Relaxed structures: C2/m CuAl(001) on Pm-3m NiAl(110)

2 cells of CuAl(001) on 4 of NiAl(110), with [010] along [1-10]; the film is strained by −0.5% and −4.2% in the plane and +2.4% along its normal. The learned potential PET-MAD placed the film on the substrate, for up to three pairs of terminations. DFT then relaxed up to 6 Å on each side of the interface, with the rest of the substrate held and the rest of the film rigid, and the same atoms of each slab alone.

The interface (54 Al, 30 Cu and 24 Ni atoms), relaxed in r2SCAN+rVV10:
108
Lattice="0 4.0408 0 -11.429 0 0 0 0 40.96" pbc="T T F"
Al -10.001 0.004 6.681
Al -7.144 0.004 6.681
Al -4.286 0.004 6.681
Al -1.429 0.004 6.681
Ni -8.572 2.023 6.819
Ni -5.715 2.023 6.819
Ni -2.857 2.023 6.819
Ni 0 2.023 6.819
Al -10.001 2.02 8.742
Al -7.144 2.02 8.742
Al -4.287 2.02 8.742
Al -1.429 2.02 8.742
Ni -8.573 4.04 8.796
Ni -5.715 4.04 8.796
Ni -2.858 4.04 8.796
Ni -0.001 4.04 8.796
Al -10.001 0 10.773
Al -7.144 0 10.773
Al -4.286 0 10.773
Al -1.429 0 10.773
Ni -8.572 2.02 10.765
Ni -5.714 2.02 10.765
Ni -2.857 2.02 10.765
Ni 0 2.02 10.765
Al -10.012 2.019 12.826
Al -7.185 2.019 12.752
Al -4.246 2.019 12.753
Al -1.414 2.019 12.828
Ni -8.601 4.04 12.803
Ni -5.716 4.039 12.793
Ni -2.826 4.039 12.807
Ni 0.001 4.04 12.852
Ni -5.717 2.018 14.61
Ni -8.552 2.018 14.839
Ni -2.879 2.018 14.835
Al -7.103 4.038 14.817
Al -4.329 4.038 14.817
Ni -11.426 2.018 14.919
Al -9.963 4.038 14.88
Al -1.463 4.038 14.887
Al -6.999 2.018 16.685
Al -4.431 2.018 16.687
Ni -11.417 4.037 16.792
Ni -8.386 4.038 16.826
Ni -3.052 4.038 16.825
Al -9.98 2.017 16.97
Al -1.447 2.017 16.965
Ni -5.716 4.037 17.471
Cu -8.224 2.014 18.683
Cu -3.206 2.015 18.695
Cu -9.773 4.035 18.738
Cu -1.632 4.036 18.696
Cu -5.707 2.015 19.204
Al -7.186 4.035 19.527
Al -4.233 4.035 19.549
Al -1.298 2.015 20.123
Al -10.084 2.015 20.207
Cu -0.002 4.035 20.395
Cu -7.621 2.015 21.123
Cu -3.739 2.015 21.174
Cu -2.192 4.035 21.294
Cu -9.263 4.036 21.362
Al -5.629 2.015 22.652
Al -7.426 4.034 22.733
Al -1.891 2.013 22.827
Al -11.287 4.038 22.784
Al -9.404 2.015 23.042
Al -3.838 4.034 23.007
Cu -5.782 0.001 24.373
Cu -7.34 2.008 24.425
Cu -0.067 2.021 24.373
Cu -1.626 4.028 24.425
Cu -9.436 2.013 25.733
Al -5.115 2.014 25.72
Al -2.332 2.015 25.747
Al -10.83 4.034 25.72
Al -8.046 4.036 25.747
Cu -3.721 4.033 25.733
Cu -5.818 0 27.041
Cu -0.104 2.02 27.041
Cu -7.378 2.007 27.095
Cu -1.663 4.027 27.095
Al -3.667 0.007 28.399
Al -9.382 2.027 28.399
Al -5.594 2.015 28.608
Al -11.308 4.035 28.608
Al -1.802 2.002 28.813
Al -7.517 4.022 28.813
Cu -11.071 2.014 30.128
Cu -3.807 2.017 30.115
Cu -9.522 4.037 30.115
Cu -5.357 4.034 30.128
Cu -1.727 2.013 31.417
Cu -7.442 4.034 31.417
Al -8.835 2.015 31.463
Al -6.055 2.014 31.483
Al -3.121 4.036 31.463
Al -0.341 4.035 31.483
Cu -11.069 2.014 32.806
Cu -3.827 2.014 32.775
Cu -9.541 4.035 32.775
Cu -5.355 4.035 32.806
Al -1.742 2.015 34.046
Al -7.456 4.036 34.046
Al -9.236 2.015 34.441
Al -5.654 2.014 34.44
Al -11.368 4.035 34.44
Al -3.521 4.035 34.441

The strained slab of C2/m CuAl(001) alone (30 Al and 30 Cu atoms), relaxed in r2SCAN+rVV10:
60
Lattice="0 4.0408 0 -11.429 0 0 0 0 28.8" pbc="T T F"
Cu -7.886 2.01 6.516
Cu -3.535 2.01 6.536
Cu -9.25 4.03 6.536
Cu -2.171 4.03 6.516
Al -10.028 2.01 7.684
Al -1.368 2.01 7.658
Al -7.082 4.03 7.658
Al -4.313 4.03 7.685
Cu -5.704 2.01 7.859
Cu -11.419 4.03 7.859
Cu -7.783 2.01 9.128
Cu -2.068 4.03 9.128
Cu -3.631 2.01 9.153
Cu -9.345 4.03 9.153
Al -5.621 2.011 10.463
Al -11.335 4.032 10.463
Al -1.786 2.009 10.593
Al -7.501 4.029 10.593
Al -9.504 2.01 10.827
Al -3.79 4.03 10.827
Cu -7.327 2.004 12.209
Cu -0.054 2.018 12.157
Cu -5.768 4.038 12.157
Cu -1.612 4.025 12.209
Cu -9.422 2.009 13.517
Al -5.102 2.01 13.504
Al -2.318 2.011 13.531
Al -10.816 4.03 13.504
Al -8.033 4.032 13.531
Cu -3.708 4.029 13.517
Cu -0.09 2.017 14.825
Cu -5.805 4.037 14.825
Cu -7.364 2.003 14.878
Cu -1.65 4.023 14.878
Al -3.654 0.003 16.183
Al -9.368 2.023 16.183
Al -5.58 2.011 16.392
Al -11.295 4.032 16.392
Al -1.789 1.998 16.596
Al -7.503 4.019 16.596
Cu -11.058 2.01 17.912
Cu -3.794 2.013 17.899
Cu -9.508 4.033 17.899
Cu -5.343 4.03 17.912
Al -8.822 2.011 19.247
Cu -1.714 2.01 19.201
Cu -7.428 4.03 19.201
Al -3.107 4.032 19.247
Al -6.042 2.01 19.267
Al -0.327 4.031 19.267
Cu -11.056 2.01 20.59
Cu -3.813 2.01 20.559
Cu -9.528 4.031 20.559
Cu -5.341 4.031 20.59
Al -1.728 2.012 21.83
Al -7.443 4.032 21.83
Al -9.222 2.011 22.225
Al -5.64 2.01 22.224
Al -11.355 4.031 22.224
Al -3.508 4.032 22.225

The interface (54 Al, 30 Cu and 24 Ni atoms), relaxed in r2SCAN+rVV10:
108
Lattice="0 4.0408 0 -11.429 0 0 0 0 40.96" pbc="T T F"
Al -10.001 0.004 6.5
Al -7.144 0.004 6.5
Al -4.286 0.004 6.5
Al -1.429 0.004 6.5
Ni -8.572 2.023 6.638
Ni -5.715 2.023 6.638
Ni -2.857 2.023 6.638
Ni 0 2.023 6.638
Al -10.001 2.02 8.56
Al -7.144 2.02 8.56
Al -4.287 2.02 8.56
Al -1.429 2.02 8.56
Ni -8.573 4.04 8.615
Ni -5.715 4.04 8.615
Ni -2.858 4.04 8.615
Ni -0.001 4.04 8.615
Al -10.001 0 10.592
Al -7.144 0 10.592
Al -4.286 0 10.592
Al -1.429 0 10.592
Ni -8.572 2.02 10.584
Ni -5.714 2.02 10.584
Ni -2.857 2.02 10.584
Ni 0 2.02 10.584
Ni -8.571 0.005 12.603
Ni -5.713 0.002 12.621
Al -10.001 2.018 12.612
Al -7.141 2.021 12.611
Al -4.286 2.018 12.613
Al -1.428 2.016 12.611
Ni -2.857 4.031 12.604
Ni 0 4.035 12.621
Al -4.267 0.014 14.641
Al -1.449 0.012 14.639
Ni -8.568 2.027 14.622
Ni -5.715 2.015 14.648
Ni -2.854 2.005 14.624
Ni -0.002 2.015 14.648
Al -9.982 4.018 14.639
Al -7.163 4.02 14.638
Al -9.993 1.871 16.622
Al -7.146 1.874 16.633
Al -4.28 2.157 16.624
Al -1.43 2.154 16.635
Ni -5.724 4.028 16.61
Ni -0.005 4.039 16.61
Ni -2.856 0.194 16.799
Ni -8.571 3.835 16.796
Al -4.433 0.616 18.715
Al -1.305 0.611 18.745
Al -10.145 3.405 18.716
Al -7.021 3.41 18.746
Cu -8.582 1.418 18.79
Cu -2.868 2.602 18.789
Cu -10.63 1.102 20.213
Cu -6.536 1.154 20.208
Cu -4.916 2.917 20.212
Cu -0.821 2.865 20.207
Al -8.509 1.028 21.468
Al -2.794 2.989 21.468
Al -4.706 0.955 21.672
Al -10.421 3.063 21.672
Al -0.966 0.948 21.89
Al -6.68 3.07 21.891
Cu -10.226 1.004 23.23
Cu -2.943 0.998 23.211
Cu -8.657 3.019 23.211
Cu -4.511 3.014 23.23
Al -7.984 0.998 24.551
Al -5.2 0.999 24.578
Cu -0.876 0.997 24.564
Al -10.915 3.02 24.578
Cu -6.59 3.017 24.564
Al -2.269 3.018 24.551
Cu -10.246 0.991 25.925
Cu -2.973 1.004 25.871
Cu -8.687 3.025 25.871
Cu -4.532 3.011 25.925
Al -0.821 1.011 27.229
Al -6.536 3.032 27.229
Al -8.462 0.999 27.439
Al -2.748 3.02 27.439
Al -4.671 0.986 27.643
Al -10.385 3.006 27.643
Cu -6.673 1.006 28.949
Cu -0.959 3.026 28.949
Cu -2.518 0.992 29.001
Cu -8.232 3.013 29.001
Al -8.937 0.997 30.316
Cu -4.611 0.998 30.284
Al -0.276 1 30.288
Cu -10.325 3.018 30.284
Al -5.99 3.021 30.288
Al -3.223 3.018 30.316
Cu -6.679 0.998 31.598
Cu -2.53 0.999 31.583
Cu -8.244 3.019 31.583
Cu -0.965 3.018 31.598
Al -4.522 0.999 32.975
Al -10.236 3.019 32.975
Al -8.43 0.998 33.307
Al -0.914 0.999 33.279
Al -6.629 3.019 33.279
Al -2.716 3.019 33.307
Cu -10.424 0.999 34.551
Cu -6.298 0.998 34.58
Cu -4.709 3.019 34.551
Cu -0.583 3.018 34.58

The strained slab of C2/m CuAl(001) alone (30 Al and 30 Cu atoms), relaxed in r2SCAN+rVV10:
60
Lattice="0 4.0408 0 -11.429 0 0 0 0 28.8" pbc="T T F"
Cu -8.596 0.995 6.545
Al -4.252 0.995 6.545
Al -9.967 3.015 6.545
Cu -2.881 3.015 6.545
Al -1.53 0.995 6.65
Al -7.245 3.015 6.65
Cu -10.691 0.995 7.721
Cu -4.977 3.015 7.72
Cu -6.493 0.995 7.775
Cu -0.778 3.015 7.775
Al -8.515 0.995 9.105
Al -2.8 3.015 9.105
Al -4.723 0.995 9.345
Al -10.437 3.015 9.345
Al -0.925 0.995 9.559
Al -6.639 3.015 9.559
Cu -10.203 0.996 10.896
Cu -2.927 0.995 10.863
Cu -8.641 3.015 10.863
Cu -4.489 3.016 10.896
Al -7.97 0.994 12.204
Al -5.187 0.996 12.231
Cu -0.862 0.993 12.217
Al -10.901 3.016 12.231
Cu -6.577 3.014 12.217
Al -2.256 3.014 12.204
Cu -2.959 1.001 13.525
Cu -8.674 3.021 13.525
Cu -10.233 0.987 13.579
Cu -4.518 3.007 13.579
Al -0.808 1.007 14.883
Al -6.522 3.028 14.883
Al -8.449 0.996 15.092
Al -2.734 3.016 15.092
Al -4.657 0.982 15.297
Al -10.372 3.003 15.297
Cu -6.66 1.002 16.602
Cu -0.945 3.022 16.602
Cu -2.504 0.988 16.654
Cu -8.219 3.009 16.654
Cu -4.597 0.994 17.938
Al -0.262 0.997 17.942
Cu -10.312 3.014 17.938
Al -5.976 3.017 17.942
Al -8.923 0.994 17.969
Al -3.209 3.014 17.969
Cu -2.516 0.995 19.236
Cu -8.23 3.015 19.236
Cu -6.666 0.994 19.252
Cu -0.951 3.014 19.252
Al -4.508 0.995 20.628
Al -10.223 3.015 20.628
Al -0.901 0.995 20.932
Al -6.615 3.015 20.932
Al -8.417 0.995 20.96
Al -2.702 3.015 20.96
Cu -10.41 0.995 22.204
Cu -6.284 0.994 22.233
Cu -4.695 3.015 22.204
Cu -0.57 3.014 22.233

The interface (54 Al, 30 Cu and 24 Ni atoms), relaxed in r2SCAN+rVV10:
108
Lattice="0 4.0408 0 -11.429 0 0 0 0 40.96" pbc="T T F"
Al -10.001 0.004 6.649
Al -7.144 0.004 6.649
Al -4.286 0.004 6.649
Al -1.429 0.004 6.649
Ni -8.572 2.023 6.787
Ni -5.715 2.023 6.787
Ni -2.857 2.023 6.787
Ni 0 2.023 6.787
Al -10.001 2.02 8.709
Al -7.144 2.02 8.709
Al -4.287 2.02 8.709
Al -1.429 2.02 8.709
Ni -8.573 4.04 8.764
Ni -5.715 4.04 8.764
Ni -2.858 4.04 8.764
Ni -0.001 4.04 8.764
Al -10.001 0 10.741
Al -7.144 0 10.741
Al -4.286 0 10.741
Al -1.429 0 10.741
Ni -8.572 2.02 10.732
Ni -5.714 2.02 10.732
Ni -2.857 2.02 10.732
Ni 0 2.02 10.732
Ni -5.713 0.004 12.768
Ni -2.848 0.012 12.755
Al -9.993 2.021 12.764
Al -7.142 2.017 12.768
Al -4.279 2.021 12.76
Al -1.423 2.025 12.767
Ni -11.422 4.037 12.77
Ni -8.566 4.031 12.757
Al -9.993 0.034 14.774
Al -1.421 0.015 14.773
Ni -8.564 2.026 14.802
Ni -5.703 1.987 14.793
Ni -2.847 2.019 14.795
Ni -11.416 2.056 14.799
Al -7.138 4.029 14.775
Al -4.278 4.011 14.763
Ni -11.425 0.1 16.726
Ni -8.557 0.112 16.699
Ni -5.697 3.947 16.716
Ni -2.853 3.932 16.687
Al -4.274 1.867 16.824
Al -9.993 2.179 16.837
Al -7.086 2.001 16.861
Al -1.381 2.047 16.863
Cu -9.985 0.671 18.703
Cu -2.668 1.167 18.738
Cu -8.381 2.848 18.741
Cu -4.271 3.347 18.704
Al -0.528 1 19.923
Al -6.241 3.013 19.929
Al -8.117 0.91 20.101
Al -2.404 3.102 20.102
Al -4.426 1.118 20.401
Al -10.141 2.895 20.4
Cu -6.408 0.987 21.717
Cu -2.249 1.021 21.699
Cu -7.965 2.99 21.699
Cu -0.694 3.027 21.716
Al -8.64 0.988 23.042
Cu -4.325 0.992 23.046
Al -0.017 1.002 23.008
Cu -10.039 3.019 23.046
Al -5.732 3.014 23.008
Al -2.926 3.019 23.041
Cu -6.423 1.002 24.35
Cu -0.708 3.023 24.35
Cu -2.268 0.989 24.404
Cu -7.982 3.009 24.404
Al -4.271 1.009 25.707
Al -9.986 3.03 25.707
Al -0.483 0.997 25.917
Al -6.198 3.018 25.917
Al -8.121 0.984 26.122
Al -2.406 3.004 26.122
Cu -10.124 1.003 27.427
Cu -4.409 3.024 27.427
Cu -5.968 0.99 27.48
Cu -0.253 3.01 27.48
Cu -8.064 0.995 28.788
Al -3.743 0.996 28.774
Al -0.959 0.997 28.802
Al -9.457 3.016 28.774
Al -6.674 3.018 28.802
Cu -2.349 3.015 28.788
Cu -10.159 0.996 30.096
Cu -5.989 0.997 30.11
Cu -4.444 3.016 30.096
Cu -0.275 3.017 30.11
Al -8.001 0.996 31.395
Al -2.287 3.016 31.395
Al -4.199 0.995 31.626
Al -9.913 3.015 31.626
Al -0.415 0.996 31.865
Al -6.129 3.017 31.865
Cu -9.654 0.995 33.22
Cu -2.436 0.994 33.194
Cu -8.15 3.015 33.194
Cu -3.94 3.015 33.22
Al -7.404 0.995 34.337
Al -1.69 3.016 34.337
Al -4.659 0.995 34.436
Cu -0.329 0.997 34.441
Al -10.374 3.016 34.436
Cu -6.043 3.017 34.441

The strained slab of C2/m CuAl(001) alone (30 Al and 30 Cu atoms), relaxed in r2SCAN+rVV10:
60
Lattice="0 4.0408 0 -11.429 0 0 0 0 28.8" pbc="T T F"
Cu -2.604 0.995 6.517
Cu -8.319 3.015 6.517
Cu -9.878 0.995 6.556
Cu -4.163 3.015 6.556
Al -7.932 0.995 7.796
Al -0.468 0.995 7.803
Al -6.183 3.015 7.803
Al -2.218 3.015 7.796
Al -4.378 0.995 8.111
Al -10.092 3.015 8.111
Cu -6.345 0.995 9.532
Cu -2.233 0.994 9.512
Cu -7.948 3.014 9.512
Cu -0.631 3.016 9.532
Al -11.398 0.997 10.797
Al -8.593 0.992 10.83
Al -5.684 3.017 10.797
Al -2.878 3.013 10.83
Cu -4.276 0.995 10.858
Cu -9.991 3.015 10.858
Cu -6.368 1.001 12.142
Cu -0.653 3.022 12.142
Cu -2.213 0.988 12.195
Cu -7.927 3.008 12.195
Al -4.216 1.008 13.499
Al -9.931 3.028 13.499
Al -0.428 0.996 13.709
Al -6.143 3.017 13.709
Al -8.066 0.983 13.913
Al -2.351 3.003 13.913
Cu -10.069 1.002 15.219
Cu -4.354 3.023 15.219
Cu -5.913 0.989 15.271
Cu -0.198 3.009 15.271
Cu -8.009 0.994 16.58
Al -3.688 0.995 16.567
Al -0.904 0.996 16.594
Al -9.402 3.015 16.567
Al -6.619 3.017 16.594
Cu -2.294 3.014 16.58
Cu -10.104 0.995 17.888
Cu -5.934 0.996 17.902
Cu -4.389 3.015 17.888
Cu -0.22 3.016 17.902
Al -7.946 0.995 19.187
Al -2.232 3.015 19.187
Al -4.144 0.994 19.418
Al -9.858 3.014 19.418
Al -0.36 0.995 19.657
Al -6.074 3.015 19.657
Cu -9.599 0.994 21.012
Cu -2.381 0.993 20.986
Cu -8.095 3.014 20.986
Cu -3.885 3.014 21.012
Al -7.349 0.994 22.129
Al -1.635 3.015 22.129
Al -4.604 0.994 22.228
Cu -0.274 0.996 22.233
Al -10.319 3.015 22.228
Cu -5.988 3.016 22.233
